Relaxed structures from a DFT study of atomic H adsorbed on Al-terminated θ-CuAl2(001) precovered with 2.7 (Cp) per nm²

They can include metastable forms and reference structures, such as a clean host or a free molecule. Learned potentials proposed many of the starting structures, and made any amorphous part.

A slab (Al80C25Cu30H26), relaxed in rev-vdW-DF2 with the first 60 atoms held:
161
Lattice="13.5152 0 0 0 13.5152 0 0 0 25" pbc="T T F"
Al 2.275 0.068 6
Al 5.474 0.428 6
Al 13.447 2.275 6
Al 3.131 2.635 6
Al 7.681 2.771 6
Al 10.88 3.131 6
Al 5.338 4.978 6
Al 8.537 5.338 6
Al 13.087 5.474 6
Al 2.771 5.834 6
Al 10.744 7.681 6
Al 0.428 8.041 6
Al 4.978 8.177 6
Al 8.177 8.537 6
Al 2.635 10.384 6
Al 5.834 10.744 6
Al 10.384 10.88 6
Al 0.068 11.24 6
Al 8.041 13.087 6
Al 11.24 13.447 6
Cu 0 0 7.218
Cu 9.461 1.352 7.218
Cu 5.406 2.703 7.218
Cu 1.352 4.055 7.218
Cu 10.812 5.406 7.218
Cu 6.758 6.758 7.218
Cu 2.703 8.109 7.218
Cu 12.164 9.461 7.218
Cu 8.109 10.812 7.218
Cu 4.055 12.164 7.218
Al 3.987 0.924 8.435
Al 7.186 1.284 8.435
Al 11.736 1.419 8.435
Al 1.419 1.779 8.435
Al 9.393 3.627 8.435
Al 12.591 3.987 8.435
Al 3.627 4.122 8.435
Al 6.826 4.482 8.435
Al 1.284 6.33 8.435
Al 4.482 6.69 8.435
Al 9.033 6.826 8.435
Al 12.232 7.186 8.435
Al 6.69 9.033 8.435
Al 9.889 9.393 8.435
Al 0.924 9.529 8.435
Al 4.122 9.889 8.435
Al 12.096 11.736 8.435
Al 1.779 12.096 8.435
Al 6.33 12.232 8.435
Al 9.529 12.591 8.435
Cu 0 0 9.653
Cu 9.461 1.352 9.653
Cu 5.406 2.703 9.653
Cu 1.352 4.055 9.653
Cu 10.812 5.406 9.653
Cu 6.758 6.758 9.653
Cu 2.703 8.109 9.653
Cu 12.164 9.461 9.653
Cu 8.109 10.812 9.653
Cu 4.055 12.164 9.653
Al 2.255 0.074 10.798
Al 3.105 2.631 10.781
Al 7.656 2.806 10.798
Al 10.972 3.107 10.804
Al 8.508 5.347 10.811
Al 13.065 5.486 10.799
Al 0.399 8.04 10.784
Al 4.951 8.184 10.787
Al 5.808 10.736 10.783
Al 10.359 10.886 10.81
Al 11.216 13.435 10.781
Al 5.493 0.424 10.879
Al 13.469 2.281 10.936
Al 5.308 4.995 10.881
Al 2.79 5.843 10.893
Al 10.742 7.704 10.912
Al 8.202 8.544 10.864
Al 2.619 10.4 10.919
Al 0.099 11.248 10.878
Al 8.025 13.081 10.924
Cu 9.426 1.379 12.066
Cu 5.397 2.758 12.148
Cu 1.311 4.1 12.085
Cu 10.812 5.443 12.149
Cu 6.711 6.768 12.083
Cu 2.688 8.146 12.145
Cu 12.133 9.51 12.077
Cu 4.018 12.191 12.087
Cu 0.007 0.039 12.156
Cu 8.111 10.822 12.164
Al 9.276 3.681 12.88
Al 3.769 1.02 12.999
Al 1.064 6.441 13.007
Al 6.461 9.095 12.987
Al 11.914 11.856 13.003
Al 7.163 1.361 13.124
Al 8.955 6.843 13.081
Al 11.595 1.237 13.195
Al 3.459 3.875 13.238
Al 0.774 9.316 13.213
Al 6.142 11.856 13.282
Al 1.233 1.913 13.443
Al 12.698 4.43 13.385
Al 6.527 4.64 13.406
Al 4.552 7.098 13.353
Al 12.047 7.334 13.431
Al 10.045 9.882 13.414
Al 3.913 9.996 13.435
Al 1.887 12.513 13.377
Al 9.371 12.704 13.422
H 8.094 3.987 14.065
C 7.214 0.457 14.941
C 12.686 3.267 15.048
C 4.53 5.962 15.034
C 8.988 7.565 15.019
C 1.866 11.357 15.047
C 11.681 2.095 15.067
C 3.547 4.772 15.09
C 10.015 8.715 15.069
C 0.859 10.187 15.078
C 6.272 12.763 15.12
H 7.947 7.853 15.238
C 8.596 13.353 15.239
H 10.642 2.377 15.306
C 0.505 2.528 15.288
H 2.504 5.04 15.326
C 5.878 5.251 15.272
C 11.326 7.931 15.291
H 13.335 10.471 15.311
C 3.199 10.617 15.289
H 5.233 13.02 15.384
H 9.348 0.548 15.613
H 6.966 1.226 15.706
H 1.308 3.148 15.711
H 6.685 5.894 15.654
H 12.148 8.513 15.733
H 4.008 11.235 15.701
C 12.309 1.083 15.948
H 12.471 3.92 15.925
C 9.575 6.504 15.868
H 4.311 6.632 15.896
H 1.654 12.019 15.917
C 4.204 3.795 15.99
C 10.909 6.722 16.026
C 1.489 9.179 15.961
H 9.803 9.341 15.965
C 6.992 11.852 16.034
C 0.126 1.333 16.07
C 5.533 4.07 16.087
C 2.822 9.428 16.076
C 8.309 12.191 16.1
H 9.03 5.629 16.227
H 11.789 0.211 16.35
H 3.704 2.926 16.423
H 0.97 8.31 16.37
H 6.54 10.979 16.509
H 0.838 0.7 16.604
H 6.263 3.462 16.627
H 11.596 6.056 16.552
H 3.535 8.796 16.611
H 9.071 11.638 16.653

A slab (Al80C25Cu30H26), relaxed in rev-vdW-DF2 with the first 60 atoms held:
161
Lattice="13.5152 0 0 0 13.5152 0 0 0 25" pbc="T T F"
Al 2.275 0.068 6
Al 5.474 0.428 6
Al 13.447 2.275 6
Al 3.131 2.635 6
Al 7.681 2.771 6
Al 10.88 3.131 6
Al 5.338 4.978 6
Al 8.537 5.338 6
Al 13.087 5.474 6
Al 2.771 5.834 6
Al 10.744 7.681 6
Al 0.428 8.041 6
Al 4.978 8.177 6
Al 8.177 8.537 6
Al 2.635 10.384 6
Al 5.834 10.744 6
Al 10.384 10.88 6
Al 0.068 11.24 6
Al 8.041 13.087 6
Al 11.24 13.447 6
Cu 0 0 7.218
Cu 9.461 1.352 7.218
Cu 5.406 2.703 7.218
Cu 1.352 4.055 7.218
Cu 10.812 5.406 7.218
Cu 6.758 6.758 7.218
Cu 2.703 8.109 7.218
Cu 12.164 9.461 7.218
Cu 8.109 10.812 7.218
Cu 4.055 12.164 7.218
Al 3.987 0.924 8.435
Al 7.186 1.284 8.435
Al 11.736 1.419 8.435
Al 1.419 1.779 8.435
Al 9.393 3.627 8.435
Al 12.591 3.987 8.435
Al 3.627 4.122 8.435
Al 6.826 4.482 8.435
Al 1.284 6.33 8.435
Al 4.482 6.69 8.435
Al 9.033 6.826 8.435
Al 12.232 7.186 8.435
Al 6.69 9.033 8.435
Al 9.889 9.393 8.435
Al 0.924 9.529 8.435
Al 4.122 9.889 8.435
Al 12.096 11.736 8.435
Al 1.779 12.096 8.435
Al 6.33 12.232 8.435
Al 9.529 12.591 8.435
Cu 0 0 9.653
Cu 9.461 1.352 9.653
Cu 5.406 2.703 9.653
Cu 1.352 4.055 9.653
Cu 10.812 5.406 9.653
Cu 6.758 6.758 9.653
Cu 2.703 8.109 9.653
Cu 12.164 9.461 9.653
Cu 8.109 10.812 9.653
Cu 4.055 12.164 9.653
Al 2.299 0.08 10.778
Al 3.154 2.626 10.8
Al 7.706 2.776 10.79
Al 8.568 5.335 10.811
Al 13.111 5.475 10.802
Al 10.738 7.66 10.825
Al 0.443 8.027 10.807
Al 5.009 8.166 10.8
Al 8.21 8.52 10.777
Al 2.54 10.404 10.831
Al 5.863 10.711 10.793
Al 10.41 10.878 10.82
Al 11.259 13.449 10.803
Al 5.49 0.429 10.921
Al 13.401 2.275 10.875
Al 10.88 3.13 10.938
Al 5.317 4.967 10.88
Al 2.774 5.813 10.912
Al 8.029 13.093 10.875
Al 0.036 11.233 10.962
Cu 9.492 1.326 12.087
Cu 1.367 4.01 12.075
Cu 6.804 6.746 12.092
Cu 12.174 9.419 12.109
Cu 8.13 10.772 12.133
Cu 4.095 12.119 12.081
Cu 5.412 2.691 12.16
Cu 10.801 5.383 12.176
Cu 2.718 8.081 12.153
Cu 13.512 13.488 12.152
Al 4.316 9.81 12.899
Al 1.607 1.667 12.994
Al 7.099 4.436 12.981
Al 12.403 7.099 13.034
Al 9.74 12.485 13.005
Al 4.56 6.676 13.084
Al 9.922 9.241 13.073
Al 6.382 12.197 13.1
Al 12.719 4.19 13.219
Al 1.919 12.301 13.206
Al 7.393 1.717 13.32
Al 9.018 6.694 13.34
Al 4.149 0.819 13.417
Al 11.613 0.976 13.383
Al 3.476 3.648 13.39
Al 1.441 6.195 13.415
Al 7.178 8.83 13.363
Al 0.826 9.105 13.361
Al 12.253 11.607 13.445
Al 9.614 3.518 13.461
H 5.584 9.421 14.034
C 6.318 13.074 14.934
C 11.654 2.131 15.046
C 3.487 4.812 15.048
C 4.502 5.977 15.03
C 0.833 10.251 15.03
C 7.248 0.777 15.135
C 12.674 3.291 15.072
C 1.826 11.433 15.07
C 4.926 0.163 15.226
C 10.334 2.891 15.314
H 0.201 2.99 15.273
C 2.162 5.573 15.268
H 5.538 5.687 15.269
C 13.004 10.972 15.271
H 2.865 11.157 15.313
H 8.285 0.523 15.407
C 8.587 6.953 15.619
C 7.556 7.973 15.585
H 4.181 12.955 15.589
H 9.521 2.274 15.725
H 1.347 4.97 15.693
H 6.489 7.766 15.653
H 12.211 10.328 15.676
H 6.559 12.306 15.704
H 8.383 5.894 15.785
C 8.178 9.217 15.835
H 11.868 1.47 15.917
H 3.698 4.175 15.937
C 3.884 7.016 15.887
C 9.808 7.615 15.932
H 1.05 9.591 15.9
H 7.672 10.18 15.913
C 12.08 4.273 16.01
C 2.552 6.776 16.025
C 9.569 8.998 16
C 1.179 12.425 15.961
C 5.198 1.315 16.108
C 6.511 1.664 16.06
C 10.748 4.039 16.145
H 10.774 7.124 16.052
C 13.365 12.158 16.073
H 10.305 9.768 16.219
H 4.4 7.9 16.27
H 1.688 13.298 16.377
H 12.628 5.108 16.452
H 1.849 7.426 16.55
H 6.952 2.535 16.551
H 12.643 12.778 16.61
H 4.425 1.853 16.661
H 10.062 4.647 16.738

A slab (Al80C25Cu30H26), relaxed in rev-vdW-DF2 with the first 60 atoms held:
161
Lattice="13.5152 0 0 0 13.5152 0 0 0 25" pbc="T T F"
Al 2.275 0.068 6
Al 5.474 0.428 6
Al 13.447 2.275 6
Al 3.131 2.635 6
Al 7.681 2.771 6
Al 10.88 3.131 6
Al 5.338 4.978 6
Al 8.537 5.338 6
Al 13.087 5.474 6
Al 2.771 5.834 6
Al 10.744 7.681 6
Al 0.428 8.041 6
Al 4.978 8.177 6
Al 8.177 8.537 6
Al 2.635 10.384 6
Al 5.834 10.744 6
Al 10.384 10.88 6
Al 0.068 11.24 6
Al 8.041 13.087 6
Al 11.24 13.447 6
Cu 0 0 7.218
Cu 9.461 1.352 7.218
Cu 5.406 2.703 7.218
Cu 1.352 4.055 7.218
Cu 10.812 5.406 7.218
Cu 6.758 6.758 7.218
Cu 2.703 8.109 7.218
Cu 12.164 9.461 7.218
Cu 8.109 10.812 7.218
Cu 4.055 12.164 7.218
Al 3.987 0.924 8.435
Al 7.186 1.284 8.435
Al 11.736 1.419 8.435
Al 1.419 1.779 8.435
Al 9.393 3.627 8.435
Al 12.591 3.987 8.435
Al 3.627 4.122 8.435
Al 6.826 4.482 8.435
Al 1.284 6.33 8.435
Al 4.482 6.69 8.435
Al 9.033 6.826 8.435
Al 12.232 7.186 8.435
Al 6.69 9.033 8.435
Al 9.889 9.393 8.435
Al 0.924 9.529 8.435
Al 4.122 9.889 8.435
Al 12.096 11.736 8.435
Al 1.779 12.096 8.435
Al 6.33 12.232 8.435
Al 9.529 12.591 8.435
Cu 0 0 9.653
Cu 9.461 1.352 9.653
Cu 5.406 2.703 9.653
Cu 1.352 4.055 9.653
Cu 10.812 5.406 9.653
Cu 6.758 6.758 9.653
Cu 2.703 8.109 9.653
Cu 12.164 9.461 9.653
Cu 8.109 10.812 9.653
Cu 4.055 12.164 9.653
Al 2.304 0.084 10.779
Al 3.154 2.636 10.802
Al 7.703 2.762 10.786
Al 8.556 5.323 10.788
Al 13.109 5.471 10.785
Al 0.447 8.028 10.789
Al 4.998 8.179 10.787
Al 5.864 10.732 10.796
Al 10.4 10.895 10.823
Al 11.248 13.427 10.82
Al 5.521 0.409 10.919
Al 13.41 2.277 10.879
Al 10.882 3.107 10.938
Al 5.305 4.979 10.88
Al 2.779 5.829 10.932
Al 10.707 7.677 10.881
Al 8.183 8.529 10.931
Al 2.6 10.384 10.895
Al 0.057 11.233 10.928
Al 8.066 13.057 10.965
Cu 9.487 1.298 12.102
Cu 5.4 2.677 12.149
Cu 1.383 4.03 12.08
Cu 10.815 5.373 12.15
Cu 6.789 6.724 12.076
Cu 12.183 9.415 12.066
Cu 4.098 12.129 12.074
Cu 0.004 13.493 12.131
Cu 2.709 8.092 12.158
Cu 8.124 10.778 12.163
Al 1.598 1.697 13.002
Al 7.037 4.405 12.994
Al 12.441 7.095 13
Al 4.364 9.816 13.008
Al 12.745 4.239 13.232
Al 4.639 6.952 13.236
Al 10.043 9.635 13.243
Al 1.915 12.313 13.193
Al 11.647 1.037 13.336
Al 7.344 1.614 13.278
Al 8.933 6.43 13.34
Al 0.801 9.137 13.335
Al 6.27 11.935 13.341
Al 9.577 12.545 13.346
Al 4.114 0.813 13.378
Al 9.576 3.513 13.436
Al 3.516 3.718 13.369
Al 1.467 6.225 13.432
Al 6.881 8.917 13.441
Al 12.201 11.646 13.363
H 9.208 12.641 14.916
C 11.654 2.174 15.024
C 3.529 4.878 15.036
C 8.945 7.548 15.029
C 0.774 10.291 15.005
C 6.186 13.102 15.034
C 12.643 3.356 15.091
C 4.529 6.052 15.084
C 9.939 8.725 15.099
C 1.776 11.46 15.068
C 4.781 0.17 15.247
C 7.07 0.846 15.165
C 12.951 11.012 15.234
C 10.308 2.882 15.278
H 0.168 3.083 15.333
C 2.189 5.604 15.279
H 5.567 5.769 15.327
C 7.602 8.261 15.283
H 10.979 8.445 15.335
H 2.808 11.179 15.331
H 8.098 0.644 15.492
H 12.137 10.389 15.63
H 4.016 12.981 15.6
H 9.512 2.238 15.68
H 1.387 4.974 15.689
H 6.802 7.619 15.677
H 11.871 1.49 15.875
H 3.743 4.211 15.901
H 9.162 6.863 15.879
H 0.975 9.613 15.865
H 6.444 12.407 15.865
C 1.116 12.478 15.91
C 4.979 1.402 16.022
C 6.282 1.798 15.96
C 11.987 4.342 15.978
C 3.886 7.05 15.969
C 9.29 9.706 15.994
C 13.296 12.217 15.999
C 10.658 4.067 16.081
C 2.554 6.793 16.074
C 7.959 9.44 16.093
H 1.618 13.359 16.316
H 6.683 2.727 16.371
H 12.489 5.215 16.402
H 4.399 7.92 16.387
H 9.788 10.582 16.411
H 4.172 1.952 16.512
H 12.563 12.85 16.504
H 9.929 4.677 16.619
H 1.834 7.417 16.607
H 7.234 10.059 16.627

A slab (Al80C25Cu30H26), relaxed in rev-vdW-DF2 with the first 60 atoms held:
161
Lattice="13.5152 0 0 0 13.5152 0 0 0 25" pbc="T T F"
Al 2.275 0.068 6
Al 5.474 0.428 6
Al 13.447 2.275 6
Al 3.131 2.635 6
Al 7.681 2.771 6
Al 10.88 3.131 6
Al 5.338 4.978 6
Al 8.537 5.338 6
Al 13.087 5.474 6
Al 2.771 5.834 6
Al 10.744 7.681 6
Al 0.428 8.041 6
Al 4.978 8.177 6
Al 8.177 8.537 6
Al 2.635 10.384 6
Al 5.834 10.744 6
Al 10.384 10.88 6
Al 0.068 11.24 6
Al 8.041 13.087 6
Al 11.24 13.447 6
Cu 0 0 7.218
Cu 9.461 1.352 7.218
Cu 5.406 2.703 7.218
Cu 1.352 4.055 7.218
Cu 10.812 5.406 7.218
Cu 6.758 6.758 7.218
Cu 2.703 8.109 7.218
Cu 12.164 9.461 7.218
Cu 8.109 10.812 7.218
Cu 4.055 12.164 7.218
Al 3.987 0.924 8.435
Al 7.186 1.284 8.435
Al 11.736 1.419 8.435
Al 1.419 1.779 8.435
Al 9.393 3.627 8.435
Al 12.591 3.987 8.435
Al 3.627 4.122 8.435
Al 6.826 4.482 8.435
Al 1.284 6.33 8.435
Al 4.482 6.69 8.435
Al 9.033 6.826 8.435
Al 12.232 7.186 8.435
Al 6.69 9.033 8.435
Al 9.889 9.393 8.435
Al 0.924 9.529 8.435
Al 4.122 9.889 8.435
Al 12.096 11.736 8.435
Al 1.779 12.096 8.435
Al 6.33 12.232 8.435
Al 9.529 12.591 8.435
Cu 0 0 9.653
Cu 9.461 1.352 9.653
Cu 5.406 2.703 9.653
Cu 1.352 4.055 9.653
Cu 10.812 5.406 9.653
Cu 6.758 6.758 9.653
Cu 2.703 8.109 9.653
Cu 12.164 9.461 9.653
Cu 8.109 10.812 9.653
Cu 4.055 12.164 9.653
Al 0.145 11.188 10.717
Al 5.472 0.401 10.782
Al 13.432 2.259 10.787
Al 10.873 3.107 10.78
Al 5.321 4.96 10.788
Al 2.77 5.809 10.785
Al 10.721 7.661 10.797
Al 8.166 8.521 10.802
Al 2.678 10.345 10.807
Al 10.364 10.885 10.827
Al 8.034 13.059 10.818
Al 11.219 13.422 10.831
Al 2.273 0.103 10.895
Al 3.111 2.627 10.933
Al 7.676 2.797 10.903
Al 8.515 5.327 10.93
Al 13.079 5.517 10.889
Al 0.416 8.034 10.942
Al 4.979 8.219 10.886
Al 5.84 10.75 10.953
Cu 13.486 0.008 12.137
Cu 9.421 1.286 12.101
Cu 5.365 2.707 12.147
Cu 1.297 4.026 12.086
Cu 10.773 5.398 12.149
Cu 6.714 6.736 12.082
Cu 12.122 9.425 12.083
Cu 4.012 12.131 12.079
Cu 2.675 8.102 12.15
Cu 8.095 10.849 12.198
Al 12.134 11.671 12.943
Al 7.056 1.051 12.99
Al 12.467 3.761 13.005
Al 4.378 6.473 12.998
Al 9.792 9.202 13.013
Al 1.651 11.878 12.988
Al 4.193 0.784 13.213
Al 9.571 3.492 13.192
Al 1.503 6.194 13.225
Al 6.884 8.916 13.223
Al 11.585 1.202 13.333
Al 1.014 1.887 13.345
Al 3.492 3.941 13.435
Al 6.404 4.591 13.356
Al 8.902 6.664 13.422
Al 11.806 7.281 13.355
Al 0.782 9.364 13.428
Al 3.659 10.008 13.377
Al 6.178 12.055 13.463
Al 9.205 12.72 13.462
H 10.789 12.043 13.821
C 2.128 1.867 15.039
C 7.554 4.589 15.027
C 12.946 7.287 15.029
C 4.803 9.983 15.039
C 3.311 0.874 15.074
C 8.741 3.599 15.076
C 0.619 6.301 15.082
C 5.988 8.991 15.078
H 8.461 2.565 15.334
C 2.854 3.211 15.276
H 0.348 5.262 15.331
C 8.268 5.937 15.263
H 5.707 7.947 15.298
C 0.142 8.636 15.263
C 5.523 11.325 15.3
H 3.037 13.347 15.309
C 10.787 0.612 15.523
H 10.713 1.699 15.6
H 13.01 9.44 15.647
C 9.615 13.251 15.638
H 2.221 4.013 15.684
H 7.627 6.735 15.666
H 4.879 12.122 15.699
H 8.612 0.124 15.834
H 1.47 1.655 15.914
H 6.889 4.373 15.894
H 12.282 7.07 15.896
H 4.144 9.756 15.907
C 11.912 13.374 15.937
H 12.937 0.228 15.982
C 4.304 1.517 15.964
C 9.73 4.259 15.962
C 1.604 6.962 15.971
C 6.949 9.621 16.015
C 4.041 2.847 16.075
C 9.456 5.588 16.064
C 1.327 8.29 16.072
C 6.677 10.948 16.14
C 10.097 12.01 16.16
C 11.489 12.073 16.284
H 5.176 1.007 16.38
H 10.606 3.768 16.391
H 2.479 6.463 16.393
H 9.48 11.136 16.363
H 7.8 9.099 16.46
H 4.662 3.569 16.61
H 10.071 6.316 16.598
H 1.939 9.021 16.605
H 12.138 11.26 16.606
H 7.259 11.66 16.728

A slab (Al80C25Cu30H25), relaxed in rev-vdW-DF2 with the first 60 atoms held:
160
Lattice="13.5152 0 0 0 13.5152 0 0 0 25" pbc="T T F"
Al 2.275 0.068 6
Al 5.474 0.428 6
Al 13.447 2.275 6
Al 3.131 2.635 6
Al 7.681 2.771 6
Al 10.88 3.131 6
Al 5.338 4.978 6
Al 8.537 5.338 6
Al 13.087 5.474 6
Al 2.771 5.834 6
Al 10.744 7.681 6
Al 0.428 8.041 6
Al 4.978 8.177 6
Al 8.177 8.537 6
Al 2.635 10.384 6
Al 5.834 10.744 6
Al 10.384 10.88 6
Al 0.068 11.24 6
Al 8.041 13.087 6
Al 11.24 13.447 6
Cu 0 0 7.218
Cu 9.461 1.352 7.218
Cu 5.406 2.703 7.218
Cu 1.352 4.055 7.218
Cu 10.812 5.406 7.218
Cu 6.758 6.758 7.218
Cu 2.703 8.109 7.218
Cu 12.164 9.461 7.218
Cu 8.109 10.812 7.218
Cu 4.055 12.164 7.218
Al 3.987 0.924 8.435
Al 7.186 1.284 8.435
Al 11.736 1.419 8.435
Al 1.419 1.779 8.435
Al 9.393 3.627 8.435
Al 12.591 3.987 8.435
Al 3.627 4.122 8.435
Al 6.826 4.482 8.435
Al 1.284 6.33 8.435
Al 4.482 6.69 8.435
Al 9.033 6.826 8.435
Al 12.232 7.186 8.435
Al 6.69 9.033 8.435
Al 9.889 9.393 8.435
Al 0.924 9.529 8.435
Al 4.122 9.889 8.435
Al 12.096 11.736 8.435
Al 1.779 12.096 8.435
Al 6.33 12.232 8.435
Al 9.529 12.591 8.435
Cu 0 0 9.653
Cu 9.461 1.352 9.653
Cu 5.406 2.703 9.653
Cu 1.352 4.055 9.653
Cu 10.812 5.406 9.653
Cu 6.758 6.758 9.653
Cu 2.703 8.109 9.653
Cu 12.164 9.461 9.653
Cu 8.109 10.812 9.653
Cu 4.055 12.164 9.653
Al 2.303 0.075 10.778
Al 3.156 2.624 10.788
Al 7.708 2.771 10.785
Al 8.569 5.329 10.819
Al 13.112 5.479 10.8
Al 10.731 7.664 10.831
Al 0.448 8.029 10.806
Al 5 8.172 10.776
Al 8.2 8.519 10.807
Al 5.859 10.728 10.783
Al 10.411 10.871 10.824
Al 11.264 13.44 10.799
Al 5.493 0.413 10.929
Al 13.409 2.279 10.887
Al 10.881 3.13 10.943
Al 5.312 4.97 10.904
Al 2.785 5.823 10.925
Al 2.595 10.38 10.903
Al 8.018 13.085 10.895
Al 0.068 11.227 10.952
Cu 9.498 1.314 12.078
Cu 1.379 4.026 12.081
Cu 6.8 6.717 12.088
Cu 12.169 9.427 12.11
Cu 8.132 10.786 12.139
Cu 4.102 12.114 12.088
Cu 0.013 13.498 12.15
Cu 5.418 2.674 12.15
Cu 10.793 5.388 12.184
Cu 2.726 8.084 12.157
Al 1.648 1.689 12.994
Al 7.089 4.4 12.993
Al 12.406 7.11 13.031
Al 4.413 9.775 13.004
Al 9.748 12.48 13.007
Al 9.901 9.257 13.085
Al 12.722 4.207 13.223
Al 4.648 6.934 13.233
Al 1.935 12.342 13.224
Al 7.358 1.576 13.255
Al 3.532 3.732 13.344
Al 8.988 6.721 13.324
Al 0.833 9.134 13.343
Al 6.274 11.889 13.311
Al 4.182 0.807 13.429
Al 11.623 0.988 13.367
Al 9.591 3.498 13.449
Al 1.452 6.221 13.42
Al 7.018 8.872 13.355
Al 12.268 11.621 13.434
C 11.651 2.136 15.034
C 3.533 4.876 15.021
C 0.85 10.272 15.02
C 6.274 12.982 15.022
C 7.251 0.662 15.096
C 12.66 3.304 15.073
C 4.52 6.063 15.095
C 1.84 11.455 15.078
C 4.917 0.166 15.266
H 8.292 0.395 15.341
C 10.321 2.878 15.3
H 0.187 3.011 15.286
C 2.18 5.581 15.26
C 13.019 10.984 15.264
H 2.879 11.181 15.32
H 5.553 5.78 15.359
C 8.527 7.013 15.606
C 7.545 8.084 15.59
H 9.516 2.249 15.708
H 1.386 4.931 15.657
H 6.474 7.93 15.717
H 12.227 10.333 15.661
H 4.126 13.027 15.661
H 8.278 5.963 15.77
C 8.234 9.293 15.835
H 11.868 1.47 15.901
H 3.746 4.199 15.879
C 9.784 7.612 15.891
H 1.069 9.6 15.88
H 7.779 10.281 15.916
H 6.487 12.307 15.883
C 6.583 1.63 15.995
C 12.047 4.282 16.003
C 3.849 7.042 15.985
H 10.728 7.074 15.989
C 9.615 9.008 15.963
C 1.184 12.44 15.968
C 5.255 1.346 16.086
C 10.716 4.035 16.128
C 2.521 6.764 16.073
C 13.37 12.168 16.072
H 10.391 9.74 16.176
H 7.076 2.502 16.431
H 12.583 5.125 16.445
H 4.334 7.917 16.423
H 1.686 13.313 16.392
H 4.519 1.948 16.624
H 1.787 7.373 16.606
H 12.642 12.782 16.607
H 10.017 4.64 16.708
